Relaxed surfaces of Li6Nb7O14 (P63/m)

Miller indices refer to the conventional cell with roughly a = 7.7 Å, c = 10.4 Å. A slab's termination, or an adsorbate's site, needn't be the most stable one. Unless it was free, the lattice is the bulk crystal's, which may come from another functional.

A (0001) slab (12 Li, 14 Nb and 28 O atoms), relaxed in r2SCAN:
54
Lattice="7.717 0 0 -3.8585 6.6831 0 0 0 25.2073" pbc="T T F"
Li 5.071 0.837 7.766
Li 2.048 1.873 7.766
Li 4.457 3.974 7.766
O 3.859 2.228 8.556
O 1.655 0.349 8.741
O 6.587 1.259 8.741
O 1.112 3.143 8.724
O -1.693 4.148 8.724
O 3.334 5.075 8.741
O 0.58 6.075 8.724
Nb 3.314 0.625 9.992
Nb 0.521 1.586 10.021
Nb 5.519 2.557 9.992
Nb 2.743 3.501 9.992
Nb 0 4.455 9.95
Nb -2.746 5.439 10.021
Nb 2.225 6.342 10.021
O 1.703 0.341 11.283
O 6.571 1.304 11.283
O 3.859 2.228 11.28
O 1.09 3.184 11.298
O -1.646 4.148 11.298
O 3.302 5.038 11.283
O 0.557 6.035 11.298
Li 5.035 0.939 12.602
Li 2.154 1.854 12.602
Li -0.528 2.792 12.605
Li 4.387 3.891 12.602
Li 1.704 4.83 12.605
Li -1.176 5.744 12.605
O 3.302 0.648 13.91
O 0.556 1.645 13.924
O 5.505 2.535 13.91
O 2.769 3.499 13.91
O 0 4.455 13.927
O -2.712 5.379 13.924
O 2.156 6.343 13.924
Nb 1.634 0.341 15.186
Nb 6.604 1.244 15.186
Nb 1.116 3.182 15.216
Nb -1.66 4.126 15.216
Nb 3.337 5.097 15.186
Nb 0.545 6.058 15.216
Nb 3.859 2.228 15.257
O 3.278 0.608 16.484
O 0.525 1.608 16.467
O 5.551 2.535 16.484
O 2.746 3.54 16.484
O -2.728 5.424 16.467
O 2.203 6.334 16.467
O 0 4.455 16.652
Li -0.598 2.71 17.441
Li 1.811 4.81 17.441
Li -1.213 5.846 17.441

A (0001) slab (12 Li, 14 Nb and 28 O atoms), relaxed in r2SCAN with the first 27 atoms held:
54
Lattice="7.717 0 0 -3.8585 6.6831 0 0 0 23.9086" pbc="T T F"
O 3.29 0.638 10
O 0.567 1.632 9.966
O 5.519 2.53 10
O 2.766 3.515 10
O 0 4.455 9.995
O -2.729 5.377 9.966
O 2.162 6.358 9.966
Li 5.061 0.933 11.304
Li 2.136 1.834 11.304
Li -0.52 2.766 11.301
Li 4.379 3.917 11.304
Li 1.723 4.849 11.301
Li -1.203 5.751 11.301
O 1.696 0.325 12.639
O 6.587 1.307 12.639
O 3.859 2.228 12.61
O 1.092 3.168 12.605
O -1.661 4.153 12.605
O 3.292 5.051 12.639
O 0.569 6.045 12.605
Nb 3.324 0.632 13.91
Nb 0.54 1.575 13.91
Nb 5.507 2.562 13.91
Nb 2.744 3.489 13.91
Nb 0 4.455 13.91
Nb -2.765 5.428 13.91
Nb 2.224 6.364 13.91
O 3.299 0.643 7.522
O 0.553 1.605 7.516
O 5.511 2.535 7.522
O 2.766 3.505 7.522
O 0 4.455 7.511
O -2.745 5.402 7.516
O 2.192 6.359 7.516
Nb 1.629 0.317 8.679
Nb 6.628 1.253 8.679
Nb 3.859 2.228 8.671
Nb 1.114 3.192 8.657
Nb -1.651 4.122 8.657
Nb 3.318 5.113 8.679
Nb 0.537 6.052 8.657
O 1.695 0.324 15.244
O 6.589 1.306 15.244
O 3.292 5.053 15.244
O 3.859 2.228 15.287
O 1.093 3.171 15.294
O -1.659 4.151 15.294
O 0.566 6.044 15.294
Li 5.012 0.95 16.297
Li 2.175 1.868 16.297
Li -0.545 2.819 16.298
Li 4.388 3.865 16.297
Li 1.69 4.802 16.298
Li -1.145 5.746 16.298
